Relaxed surfaces of YPt (Pnma)

Miller indices refer to the conventional cell with roughly a = 7.0 Å, b = 4.5 Å, c = 5.6 Å. A slab's termination, or an adsorbate's site, needn't be the most stable one. Unless it was free, the lattice is the bulk crystal's, which may come from another functional.

A (210) slab (16 Pt and 16 Y atoms), relaxed in r2SCAN:
32
Lattice="5.5549 0 0 0 11.4324 0 0 0 24.5464" pbc="T T F"
Pt 4.717 1.431 7.831
Pt 3.616 7.147 7.831
Y 4.687 4.372 7.857
Y 3.645 10.088 7.857
Y 2.006 2.016 8.461
Pt 1.836 4.963 8.543
Y 0.772 7.732 8.461
Pt 0.942 10.679 8.543
Pt 3.625 3.683 10.409
Pt 4.707 9.399 10.409
Y 4.802 0.93 10.582
Y 3.531 6.646 10.582
Y 0.766 4.293 11.168
Y 2.011 10.01 11.168
Pt 1.961 1.554 11.319
Pt 0.816 7.271 11.319
Pt 3.593 0.163 13.227
Pt 4.739 5.879 13.227
Y 3.544 3.14 13.378
Y 4.788 8.856 13.378
Y 0.753 0.787 13.965
Y 2.024 6.504 13.965
Pt 0.848 3.75 14.137
Pt 1.93 9.466 14.137
Pt 4.613 2.47 16.003
Pt 3.719 8.187 16.003
Y 4.783 5.417 16.086
Y 3.549 11.133 16.086
Pt 0.838 0.286 16.715
Y 1.91 3.061 16.69
Pt 1.939 6.003 16.715
Y 0.868 8.777 16.69

A (001) slab (12 Pt and 12 Y atoms), relaxed in r2SCAN:
24
Lattice="4.4886 0 0 0 7.0788 0 0 0 30.4032" pbc="T T F"
Y 1.122 5.857 7.776
Pt 3.366 4 7.9
Pt 3.366 0.343 8.778
Y 1.122 2.28 8.841
Y 3.366 4.879 10.469
Pt 1.122 6.819 10.5
Y 3.366 1.313 11.62
Pt 1.122 3.229 11.556
Y 1.122 5.784 13.22
Pt 3.366 3.847 13.288
Pt 3.366 0.304 14.341
Y 1.122 2.243 14.406
Y 3.366 4.836 15.997
Pt 1.122 6.775 16.062
Pt 1.122 3.232 17.116
Y 3.366 1.294 17.183
Pt 3.366 3.85 18.848
Y 1.122 5.766 18.783
Pt 3.366 0.259 19.904
Y 1.122 2.2 19.934
Y 3.366 4.799 21.562
Pt 1.122 6.736 21.625
Pt 1.122 3.079 22.503
Y 3.366 1.222 22.627

A (101) slab (12 Pt and 12 Y atoms), relaxed in r2SCAN:
24
Lattice="4.4886 0 0 0 8.9981 0 0 0 28.0451" pbc="T T F"
Y 1.122 6.39 7.883
Pt 3.366 4.898 8.759
Y 1.122 2.881 8.867
Pt 1.122 8.852 9.29
Pt 3.366 1.468 10.064
Y 3.366 7.407 10.421
Pt 1.122 5.364 10.529
Y 3.366 3.826 11.634
Y 1.122 0.865 11.999
Y 1.122 6.323 13.247
Pt 3.366 8.283 13.176
Pt 1.122 3.314 13.532
Pt 3.366 4.834 14.513
Y 3.366 1.825 14.798
Pt 1.122 8.863 14.869
Y 3.366 7.283 16.046
Y 1.122 4.322 16.411
Pt 3.366 2.784 17.516
Y 1.122 0.742 17.624
Pt 1.122 6.68 17.981
Pt 3.366 8.294 18.755
Y 3.366 5.267 19.178
Pt 1.122 3.25 19.286
Y 3.366 1.758 20.162

A (100) slab (8 Pt and 8 Y atoms), relaxed in r2SCAN:
16
Lattice="4.4886 0 0 0 5.5549 0 0 0 28.4991" pbc="T T F"
Y 3.366 4.752 7.837
Pt 3.366 1.913 8.768
Pt 1.122 3.676 9.158
Y 1.122 0.773 10.194
Y 3.366 3.552 11.206
Pt 3.366 0.854 12.184
Pt 1.122 4.702 12.789
Y 1.122 1.998 13.774
Y 3.366 4.776 14.725
Pt 3.366 1.924 15.71
Pt 1.122 3.631 16.315
Y 1.122 0.775 17.293
Y 3.366 3.55 18.305
Pt 3.366 0.898 19.341
Pt 1.122 4.69 19.732
Y 1.122 1.975 20.663
